Relaxed surfaces of Cs2Cd2Te2S (C2/m)

Miller indices refer to the conventional cell with roughly a = 14.8 Å, b = 4.7 Å, c = 8.9 Å, beta = 121.0°. A slab's termination, or an adsorbate's site, needn't be the most stable one. Unless it was free, the lattice is the bulk crystal's, which may come from another functional.

A (001) slab (4 Cd, 4 Cs, 2 S and 4 Te atoms), relaxed in r2SCAN+rVV10:
14
Lattice="4.6423 0 0 -2.3211 7.319 0 0 0 28.7914" pbc="T T F"
Cs 0 6.607 8.252
Te 2.321 3.35 8.635
Cd 0 2.436 10.046
S 2.321 7.314 10.569
Cd 2.321 4.882 11.137
Te 0 3.981 12.571
Cs 2.321 0.67 12.999
Cs 2.321 3.974 15.792
Te 0 0.663 16.22
Cd 0 7.08 17.654
S 0 4.648 18.222
Cd 0 2.207 18.745
Te 2.321 1.293 20.157
Cs 2.321 5.356 20.539

A (111) slab (8 Cd, 8 Cs, 4 S and 8 Te atoms), relaxed in r2SCAN+rVV10:
28
Lattice="7.6783 0 0 3.0229 9.572 0 0 0 28.7334" pbc="T T F"
Cs 5.067 1.993 8.605
S 4.935 5.339 8.691
Cd 2.517 5.347 8.87
Te 8.608 7.646 8.88
Te 1.058 3.064 9.419
Cs 4.79 8.69 9.424
Cd 7.057 5.326 9.996
Cd 8.845 8.038 11.684
Cs 3.627 4.608 12.277
Te 4.264 0.769 12.378
S 3.517 7.994 12.499
Te 7.339 5.78 12.831
Cs 8.087 1.827 13.103
Cd 5.777 8.079 13.523
Cd 4.412 1.211 15.21
Cs 9.78 7.464 15.631
Te 2.85 3.511 15.903
S 6.672 1.296 16.235
Te 5.925 8.522 16.356
Cs 6.561 4.682 16.457
Cd 1.343 1.252 17.05
Cd 3.132 3.964 18.738
Cs 5.399 0.6 19.309
Te 9.131 6.226 19.314
Te 1.581 1.644 19.853
Cd 7.672 3.943 19.863
S 5.254 3.951 20.042
Cs 5.122 7.297 20.128
